Relaxed structures from a DFT study of a vacancy of N in AlN (P63mc)

They can include metastable forms, forms that only their symmetry keeps from distorting, and reference structures, such as a clean host or a free molecule. Many lattices were held, and may come from another functional. Learned potentials proposed many of the starting structures, and made any amorphous part.

A supercell with the defect (80 Al and 79 N atoms, charge -1), relaxed in r2SCAN:
159
Lattice="-12.4285 0 0 6.2142 -5.3817 9.9579 -1.5536 13.4542 0" pbc="T T T"
Al -9.328 1.808 0.014
Al -6.218 1.8 0.012
Al -3.099 1.795 0
Al -10.872 4.507 0.014
Al -7.77 4.487 0
Al -4.656 4.483 0.004
Al -1.546 4.487 0.004
Al -12.405 7.17 0.013
Al -6.209 7.167 0.005
Al -3.092 7.17 0.009
Al -10.875 9.865 0
Al -7.775 9.866 0.01
Al -1.54 9.862 0.01
Al -9.335 12.563 0.013
N -9.208 7.241 1.762
N -10.875 -0.894 1.898
N -7.777 -0.883 1.912
N -4.655 -0.889 1.894
N -1.543 -0.902 1.898
N -9.331 1.824 1.918
N -6.219 1.8 1.909
N -3.097 1.796 1.902
N 0.003 1.799 1.889
N -10.874 4.535 1.915
N -7.772 4.489 1.899
N -4.657 4.482 1.905
N -1.549 4.485 1.898
N -6.184 7.175 1.898
N -3.086 7.171 1.901
N 0.046 7.155 1.913
N -10.87 9.865 1.9
N -7.753 9.889 1.904
N -4.645 9.866 1.892
N -1.523 9.852 1.916
Al -10.877 0.903 2.492
Al -7.781 0.915 2.499
Al -4.658 0.903 2.484
Al -1.545 0.895 2.489
Al -9.346 3.634 2.53
Al -6.221 3.597 2.494
Al -3.097 3.591 2.498
Al 0.011 3.603 2.494
Al -7.752 6.292 2.474
Al -4.642 6.28 2.495
Al -1.526 6.278 2.498
Al -10.718 6.375 2.528
Al 0.031 8.929 2.53
Al -9.303 8.976 2.478
Al -6.203 8.974 2.48
Al -3.093 8.965 2.488
Al -1.543 11.648 2.494
Al -10.878 11.656 2.494
Al -7.765 11.675 2.487
Al -4.657 11.659 2.479
N -9.327 -1.808 4.394
N -6.212 -1.774 4.388
N -3.108 -1.796 4.381
N 0.014 -1.824 4.394
N -7.791 0.918 4.397
N -4.665 0.904 4.386
N -1.557 0.873 4.388
N 1.552 0.888 4.392
N -0.033 3.535 4.375
N -6.236 3.593 4.391
N -3.112 3.589 4.397
N -9.4 3.661 4.432
N -7.734 6.282 4.374
N -4.666 6.283 4.392
N -1.603 6.276 4.379
N 0.03 8.867 4.433
N -9.296 9.01 4.377
N -6.204 8.979 4.384
N -3.103 8.969 4.391
Al -9.383 7.147 4.795
Al -7.777 -0.891 4.976
Al -4.657 -0.891 4.972
Al -1.547 -0.921 4.972
Al 1.557 -0.906 4.983
Al -9.351 1.835 4.988
Al -6.224 1.801 4.975
Al -3.104 1.794 4.972
Al -0.005 1.776 4.978
Al -7.798 4.503 4.981
Al -4.672 4.489 4.973
Al -1.535 4.495 4.984
Al -6.215 7.185 4.978
Al -3.117 7.177 4.984
Al -1.526 9.819 4.987
Al 1.557 9.837 4.981
Al -7.757 9.879 4.975
Al -4.653 9.867 4.976
Al 1.391 4.596 5.085
Al 0.029 6.974 5.08
N -9.367 7.151 6.784
N -6.217 -3.591 6.877
N -3.111 -3.589 6.879
N -0.009 -3.584 6.887
N 3.1 -3.589 6.883
N -7.766 -0.9 6.877
N -4.661 -0.9 6.87
N -1.557 -0.912 6.868
N 1.554 -0.901 6.883
N -6.215 1.793 6.872
N -3.105 1.792 6.872
N -0.002 1.778 6.875
N 3.113 1.781 6.886
N -7.774 4.478 6.882
N -4.675 4.488 6.87
N -1.556 4.485 6.889
N -6.232 7.178 6.879
N -3.13 7.176 6.888
N 1.55 4.413 6.987
N -0.06 7.205 6.982
Al -1.549 0.881 7.447
Al -3.115 3.598 7.446
Al -7.804 6.279 7.434
Al 1.511 6.252 7.418
Al 3.095 8.941 7.43
Al -6.214 -1.797 7.467
Al -3.112 -1.796 7.469
Al -0.003 -1.796 7.47
Al 3.11 -1.798 7.469
Al -7.763 0.892 7.469
Al -4.662 0.895 7.456
Al 1.556 0.894 7.472
Al -6.22 3.587 7.467
Al -0.018 3.563 7.501
Al 3.115 3.567 7.493
Al -4.681 6.279 7.47
Al -1.584 6.278 7.503
Al -6.219 8.969 7.469
Al -3.112 8.969 7.476
Al -0.013 8.983 7.491
N 4.662 -4.494 9.346
N -4.647 0.903 9.345
N -1.53 0.881 9.332
N -3.111 3.613 9.333
N -4.659 -4.481 9.37
N -1.561 -4.477 9.38
N 1.552 -4.465 9.392
N -6.206 -1.789 9.368
N -3.112 -1.787 9.368
N 0 -1.791 9.372
N 3.114 -1.792 9.369
N 1.565 0.895 9.371
N 4.678 0.896 9.37
N -6.208 3.582 9.368
N -0.013 3.578 9.393
N 3.127 3.578 9.393
N -7.777 6.276 9.351
N -4.671 6.282 9.372
N -1.572 6.28 9.397
N 1.553 6.279 9.357
Al -6.217 -3.588 9.949
Al -3.075 1.811 9.88
Al 1.559 4.482 9.94
Al 0.001 7.179 9.942
Al -6.226 7.177 9.953
Al 3.1 7.168 9.951
